Relaxed structures from a DFT study of interstitial C near the interface of SiO2 on 4H-SiC(1-100)

They can include metastable forms and reference structures, such as a clean host or a free molecule. Learned potentials proposed many of the starting structures, and made any amorphous part.

A periodic cell (C161H8O138Si224, charge -2), relaxed in HSE06:
531
Lattice="12.3112 10.0772 0 -12.3112 10.0772 0 -0.1149 0.7693 25.09" pbc="T T T"
Si -4.685 5.165 0.2
Si 4.534 5.276 0.174
C -4.542 7.069 0.208
C 7.772 7.069 0.203
C -7.697 7.187 0.163
C 1.495 7.183 0.244
C 4.613 7.191 0.162
H -9.269 10.019 0.181
H 3.042 10.027 0.187
Si -4.678 15.241 0.19
Si 4.532 15.351 0.186
Si 1.481 5.291 0.313
Si 1.485 15.366 0.33
C 1.497 17.256 0.252
Si -1.569 5.142 0.352
C -1.566 7.035 0.37
Si -1.549 15.218 0.357
C -1.56 17.11 0.372
C -6.229 14.649 1.042
Si 3.031 2.78 1.116
C -3.159 4.537 1.136
Si -9.248 7.755 1.143
Si -6.139 7.765 1.067
Si 3.063 7.758 1.143
Si 6.173 7.766 1.065
Si -6.207 12.763 1.139
Si 3.032 12.856 1.134
C -3.145 14.613 1.119
C 6.077 14.649 1.06
Si -0.017 2.643 1.159
Si -3.124 2.692 1.24
C -0.017 4.53 1.157
C 3.037 4.674 1.173
Si -3.091 7.752 1.21
Si -0.028 7.757 1.19
Si 9.223 7.752 1.206
C -9.262 9.622 1.204
C -6.135 9.648 1.169
C -3.11 9.647 1.193
C -0.069 9.635 1.208
C 3.05 9.626 1.208
C 9.196 9.649 1.193
C 6.173 9.651 1.173
Si -0.009 12.722 1.176
Si -3.117 12.769 1.233
Si 6.1 12.763 1.153
C -0.003 14.608 1.185
C 3.041 14.75 1.192
Si -0.026 17.831 1.197
C -0.075 19.709 1.204
C 1.53 2.079 2.018
Si -10.808 10.264 2.047
Si -7.712 10.275 2.028
Si 4.597 10.273 2.039
C -7.756 12.172 1.992
C 1.536 12.159 2.04
C 4.555 12.173 2.011
C -1.565 2.076 2.077
Si -4.638 10.263 2.1
Si -1.58 10.259 2.111
Si 1.508 10.266 2.059
Si 7.669 10.262 2.106
Si 10.726 10.258 2.11
C -4.669 12.157 2.064
C -1.562 12.153 2.081
C 7.637 12.159 2.076
Si -6.198 5.21 2.885
Si -3.13 5.206 2.924
Si -0.037 5.196 2.929
Si 3.048 5.243 2.941
Si 6.12 5.21 2.869
C -6.157 7.109 2.858
C -0.026 7.097 2.939
C 3.057 7.132 2.918
C 6.156 7.111 2.852
Si -3.118 15.285 2.907
C -3.092 17.181 2.945
C -0.021 17.171 2.949
C 3.059 17.207 2.924
C -3.1 7.102 2.954
Si -0.023 15.271 2.96
Si 3.05 15.32 2.959
Si -1.567 2.698 3.841
Si 1.513 2.701 3.802
C -4.665 4.588 3.804
C -1.584 4.586 3.813
C 1.493 4.588 3.793
C 4.591 4.593 3.781
Si -7.703 7.744 3.789
Si -4.642 7.729 3.818
Si -1.559 7.726 3.844
Si 1.516 7.74 3.828
Si 4.608 7.742 3.794
Si 7.673 7.73 3.812
C -10.811 9.624 3.819
C -7.71 9.629 3.802
C -4.636 9.616 3.848
C 1.507 9.63 3.83
C 4.6 9.634 3.81
Si -7.735 12.781 3.789
Si -4.655 12.783 3.825
Si -1.566 12.776 3.845
Si 1.52 12.774 3.828
Si 4.573 12.779 3.808
Si 7.653 12.777 3.839
C -4.646 14.667 3.769
C -1.577 14.663 3.817
C 1.517 14.665 3.846
C 4.588 14.67 3.809
Si -1.561 17.802 3.845
Si 1.516 17.815 3.83
C -1.57 9.616 3.861
C 7.671 9.621 3.852
C 10.738 9.615 3.86
Si -0.028 0.179 4.726
C -0.025 2.076 4.705
Si -9.262 10.25 4.691
Si 3.057 10.248 4.72
Si -6.182 10.26 4.707
Si -3.104 10.256 4.741
Si -0.024 10.254 4.733
Si 6.123 10.262 4.722
Si 9.203 10.251 4.745
C -9.269 12.138 4.669
C -6.193 12.148 4.673
C 3.049 12.148 4.706
C -3.11 12.153 4.717
C -0.026 12.152 4.713
C 6.114 12.156 4.692
C 9.203 12.151 4.719
Si -4.653 5.216 5.591
Si -1.575 5.219 5.598
Si 1.484 5.219 5.56
Si 4.604 5.215 5.572
C -7.711 7.111 5.571
C -4.64 7.106 5.588
C -1.564 7.11 5.611
C 1.509 7.113 5.595
C 4.604 7.118 5.566
C 7.681 7.117 5.569
Si -4.641 15.301 5.556
Si -1.575 15.297 5.603
Si 1.507 15.291 5.622
Si 4.589 15.292 5.589
C -1.563 17.187 5.612
C 1.511 17.184 5.606
C 3.002 4.57 6.364
Si -9.27 12.77 6.439
Si -6.188 12.796 6.445
C -6.146 14.669 6.397
Si -0.03 2.704 6.483
C -3.108 4.589 6.479
C -0.045 4.592 6.488
Si -6.173 7.733 6.47
Si -3.102 7.739 6.491
Si -0.022 7.732 6.506
Si 3.068 7.724 6.499
Si 6.144 7.755 6.468
C -9.271 9.607 6.465
C -6.172 9.611 6.469
C -3.098 9.627 6.505
C -0.027 9.623 6.502
C 3.052 9.617 6.49
C 6.131 9.64 6.478
C 9.212 9.626 6.509
Si -3.111 12.784 6.497
Si -0.034 12.775 6.49
Si 3.049 12.764 6.484
Si 6.118 12.763 6.47
Si 9.208 12.775 6.497
C -3.105 14.671 6.477
C -0.041 14.665 6.496
C 3.054 14.661 6.497
C 6.119 14.658 6.465
Si -3.11 17.81 6.498
Si -0.031 17.812 6.504
Si 3.056 17.805 6.479
C -0.029 19.702 6.496
Si -7.723 10.233 7.325
C -7.727 12.092 7.263
C 4.588 12.132 7.336
C -4.657 12.153 7.349
C -1.559 2.084 7.392
C 1.502 2.073 7.35
Si 1.516 10.246 7.387
Si 4.592 10.206 7.417
Si -10.801 10.257 7.37
Si -4.644 10.264 7.369
Si -1.557 10.262 7.397
Si 7.664 10.252 7.383
Si 10.75 10.261 7.396
C 1.497 12.146 7.359
C -1.564 12.16 7.392
C 7.665 12.151 7.355
Si 2.997 5.17 8.143
C -6.168 7.111 8.239
C 3.038 7.059 8.245
C 6.199 7.133 8.182
Si -6.188 15.311 8.236
Si 6.119 15.294 8.233
Si -3.104 5.225 8.26
Si -0.045 5.223 8.284
C -3.103 7.12 8.265
C -0.038 7.114 8.29
Si -3.118 15.296 8.272
Si -0.053 15.298 8.281
Si 3.054 15.292 8.284
C -3.097 17.192 8.275
C -0.035 17.192 8.285
C 3.063 17.188 8.266
C 4.534 4.413 8.715
Si -7.728 12.726 9.007
Si 1.498 2.698 9.127
C -4.657 4.591 9.09
Si -7.689 7.734 9.135
Si 1.541 7.723 9.149
Si -4.639 7.751 9.145
C -10.808 9.625 9.149
C -7.714 9.618 9.109
C -4.636 9.636 9.141
Si -4.66 12.794 9.121
Si 1.49 12.764 9.13
Si 4.592 12.764 9.085
Si 7.658 12.776 9.124
C -4.651 14.654 9.113
C 1.488 14.66 9.145
Si 1.513 17.818 9.146
Si -1.557 2.711 9.182
C -1.587 4.603 9.202
C 1.488 4.58 9.153
Si -1.576 7.746 9.178
Si 7.655 7.741 9.153
C 4.599 9.542 9.165
C -1.553 9.634 9.174
C 1.507 9.616 9.162
C 7.681 9.633 9.155
C 10.758 9.637 9.173
Si -1.564 12.787 9.182
C -1.583 14.679 9.203
C 4.607 14.664 9.165
Si -1.585 17.822 9.177
Si 4.659 7.299 9.307
C 4.894 5.439 9.714
C -9.256 12.116 9.921
C 3.049 12.114 9.915
Si -9.251 10.229 10.005
Si 3.087 10.191 10.014
Si 6.107 10.233 10.002
Si -6.187 10.283 9.993
Si -3.095 10.274 10.038
Si 9.212 10.274 10.044
C -3.12 12.149 10.008
C 6.111 12.141 9.962
C -6.213 12.171 9.982
C 9.198 12.16 10.017
C -0.012 2.094 10.1
Si -0.015 10.263 10.084
C -0.017 12.171 10.104
Si -0.022 20.348 10.076
Si -4.663 5.237 10.831
Si 1.525 5.255 10.925
C -7.646 7.114 10.92
C -4.632 7.136 10.928
C 1.532 7.144 10.943
Si -4.758 15.325 10.867
Si 1.475 15.314 10.909
C 1.517 17.204 10.924
Si -1.587 5.26 11.005
C -1.599 7.153 10.986
C 7.653 7.158 10.967
Si -1.617 15.336 11.004
Si 4.646 15.297 10.97
C -1.604 17.232 10.983
C 4.666 7.271 11.292
Si 4.714 5.395 11.425
Si -9.26 12.8 11.615
Si 3.029 12.779 11.602
Si 6.073 12.754 11.707
C 3.029 14.671 11.734
C -3.188 4.578 11.768
Si -6.138 7.81 11.817
Si -0.026 7.76 11.805
C -9.231 9.568 11.785
C 3.041 9.625 11.836
C -6.177 9.681 11.754
C -3.092 9.69 11.827
C 6.171 9.749 11.809
C 9.232 9.707 11.837
Si -6.246 12.787 11.756
Si -3.112 12.774 11.768
Si 9.217 12.777 11.784
C 6.207 14.634 11.844
C -3.209 14.654 11.775
Si -0.036 17.84 11.796
Si 3.11 17.777 11.761
Si -0.004 2.758 11.912
C 3.013 4.598 11.854
C -0.045 4.653 11.92
Si -3.136 7.819 11.861
Si 3.062 7.762 11.906
Si 6.204 7.897 11.947
C -0.025 9.631 11.892
Si -0.026 12.842 11.914
C -0.059 14.736 11.916
Si -3.139 17.901 11.868
C -0.012 19.704 11.875
C -6.051 14.622 12.076
C 1.62 2.054 12.647
Si -7.719 10.289 12.647
C -7.8 12.177 12.615
C -4.692 12.19 12.648
C 4.511 12.196 12.593
C 7.619 12.233 12.642
C -1.567 2.095 12.704
Si -10.735 10.229 12.67
Si -4.66 10.332 12.652
Si 1.548 10.268 12.702
Si 4.589 10.307 12.662
Si 7.68 10.374 12.69
C -1.587 12.171 12.698
C 1.597 12.164 12.656
Si -1.559 10.3 12.779
Si 10.772 10.299 12.778
O -3.618 4.965 13.119
O -3.513 14.983 13.176
O 3.277 17.011 13.217
O -0.092 7.092 13.307
O -0.082 17.186 13.3
O 3.038 6.937 13.352
O -5.928 7.506 13.448
Si 2.977 15.424 13.431
Si 2.861 5.327 13.544
O -3.342 7.571 13.497
Si 7.155 14.545 13.498
O -3.278 17.665 13.515
Si 0.019 5.496 13.619
O 6.46 7.57 13.566
Si -5.026 14.465 13.622
Si 0.07 15.591 13.598
H -1.633 2.484 13.728
H -1.666 12.565 13.719
O 2.106 2.502 13.945
O 2.109 12.644 13.934
O -4.863 12.846 13.939
O 7.332 12.945 13.88
H -7.681 9.819 14.047
H 4.629 9.865 14.073
Si -8.574 12.875 14.134
Si 3.75 12.884 14.111
O -10.57 9.728 14.206
O -4.705 9.728 14.171
O 1.695 9.768 14.245
O 7.711 9.78 14.217
O 1.553 15.344 14.178
O 1.445 5.172 14.296
Si -4.658 8.105 14.314
O 3.988 14.507 14.322
O 3.934 4.425 14.396
Si 7.753 8.152 14.373
O -1.506 9.849 14.365
O 10.847 9.845 14.361
O -5.684 5.14 14.839
O -1.019 5.117 14.807
O -0.919 15.175 14.807
O -5.527 15.145 14.975
O -8.124 12.184 15.503
O 4.17 12.192 15.486
Si 1.788 19.103 15.649
Si 1.744 9.04 15.677
O 2.824 17.849 15.737
O 2.771 7.783 15.787
O -4.665 7.838 15.914
Si -1.143 9.434 15.887
Si -1.082 19.526 15.882
O 7.747 7.856 15.965
O 0.222 8.556 15.977
O 0.269 18.625 15.961
Si -0.992 4.715 16.37
O 5.072 6.439 16.417
Si -1.006 14.77 16.362
Si -6.195 15.27 16.429
Si 6.108 15.255 16.36
O -1.303 3.131 16.478
O -7.212 6.443 16.469
O -1.314 13.185 16.461
O -2.366 8.69 16.608
O -10.005 10.122 16.739
O -2.29 18.815 16.654
Si -8.304 7.557 16.831
Si 3.996 7.558 16.829
O 2.273 10.131 16.768
O -0.829 10.712 16.808
O 11.576 10.743 16.764
Si -8.114 12.947 16.926
Si 4.176 12.948 16.911
O -6.825 13.89 16.992
O 5.461 13.898 16.954
O -2.252 15.52 17.049
O 2.96 3.89 17.119
O 0.443 4.962 17.125
O -2.176 5.482 17.138
O -7.668 9.053 17.106
O 4.627 9.06 17.09
O 2.928 13.959 17.104
O -4.876 5.255 17.23
Si -3.822 8.368 17.227
O 0.404 15.02 17.165
Si 8.576 8.388 17.277
O -4.978 15.461 17.435
Si -0.602 2.067 17.47
Si -0.634 12.128 17.473
O 0.937 2.471 17.728
Si -8.708 10.178 17.717
Si 3.59 10.179 17.717
O 0.915 12.518 17.711
Si 1.529 3.973 17.835
Si 1.505 14.021 17.841
O -8.129 11.676 17.941
O 4.171 11.681 17.928
Si -3.529 5.55 18.013
O -4.538 9.655 17.965
O 7.806 9.657 17.991
Si -3.521 15.647 18.044
O 3.3 7.122 18.231
O 3.263 17.21 18.212
O -3.678 7.157 18.332
O -3.545 17.259 18.38
O -1.271 2.135 18.931
O -1.282 12.238 18.942
O -3.455 4.389 19.161
O -9.118 9.621 19.186
O 3.204 9.622 19.191
O -3.398 14.457 19.161
O 1.796 4.387 19.371
O 1.792 14.415 19.38
Si -8.974 8.044 19.549
Si -4.302 10.219 19.5
Si 8.021 10.227 19.524
Si 3.346 8.045 19.56
O -2.734 9.807 19.639
O 9.593 9.828 19.662
O -4.428 11.881 19.781
O 7.879 11.885 19.801
O -7.498 7.795 20.146
O 4.814 7.808 20.177
Si -3.756 13.343 20.316
Si 8.547 13.349 20.324
O -0.618 8.189 20.358
O -0.602 18.275 20.365
Si -1.031 2.186 20.53
O 2.079 7.644 20.452
O -5.308 9.331 20.471
O 7.013 9.339 20.489
Si -1.041 12.259 20.541
O 2.087 17.715 20.459
Si -1.647 9.395 20.757
Si -1.63 19.481 20.771
Si 1.203 4.373 20.871
Si 1.2 14.434 20.881
O 0.193 3.119 21.002
O 0.182 13.187 21.028
O -2.407 2.824 21.087
O 0.394 5.772 21.066
Si 0.616 7.378 21.071
Si -6.21 8.084 21.07
Si 6.112 8.092 21.087
O -0.788 10.742 21.054
O 11.535 10.755 21.07
O -2.419 12.881 21.107
O 0.4 15.841 21.056
Si 0.623 17.447 21.075
O -5.391 6.69 21.246
O 6.935 6.699 21.247
O -4.539 14.279 21.425
O 7.771 14.273 21.446
O 2.432 4.165 21.938
O -2.636 8.983 21.957
O 9.692 8.98 21.964
O 2.427 14.235 21.953
Si -4.524 5.663 22.171
Si -4.513 15.74 22.163
O -3.085 6.44 22.346
O -3.07 16.511 22.348
O -6.832 8.354 22.528
O 5.5 8.361 22.549
O 0.634 7.926 22.575
O 0.643 17.981 22.583
Si -2.942 7.896 23.079
O -9.372 8.983 23.14
O 2.943 8.979 23.131
Si -2.926 17.967 23.081
Si 2.742 4.52 23.49
Si 2.74 14.589 23.505
Si -7.834 8.933 23.632
Si 4.478 8.938 23.636
O 4.093 5.426 23.748
O -5.002 5.48 23.72
Si 1.415 8.803 23.662
O -11.551 10.299 23.701
O 0.775 10.313 23.704
O -4.993 15.554 23.709
Si 1.412 18.872 23.668
O -7.331 10.492 23.751
O 4.968 10.502 23.756
O 4.091 15.496 23.764
O 1.458 5.431 23.899
O -4.313 8.233 23.921
O 8.014 8.235 23.92
O -1.809 10.942 23.911
O 10.488 10.939 23.91
O -4.652 10.971 23.877
O 7.647 10.976 23.879
O 1.458 15.501 23.919
H -1.654 5.506 24.028
H -1.594 15.582 24.033
O -1.667 8.115 24.055
O -1.651 18.186 24.057
Si -0.335 1.029 24.582
O 2.856 3.268 24.555
Si -0.323 11.115 24.588
Si -6.127 11.19 24.572
Si 6.175 11.195 24.578
Si -3.231 11.279 24.622
Si 9.068 11.28 24.625
O 2.858 13.342 24.573
O -6.34 12.796 24.749
O -0.102 2.646 24.77
O -0.089 12.731 24.783
O 5.963 12.802 24.762
O -3.218 12.898 24.822
O 9.081 12.901 24.828
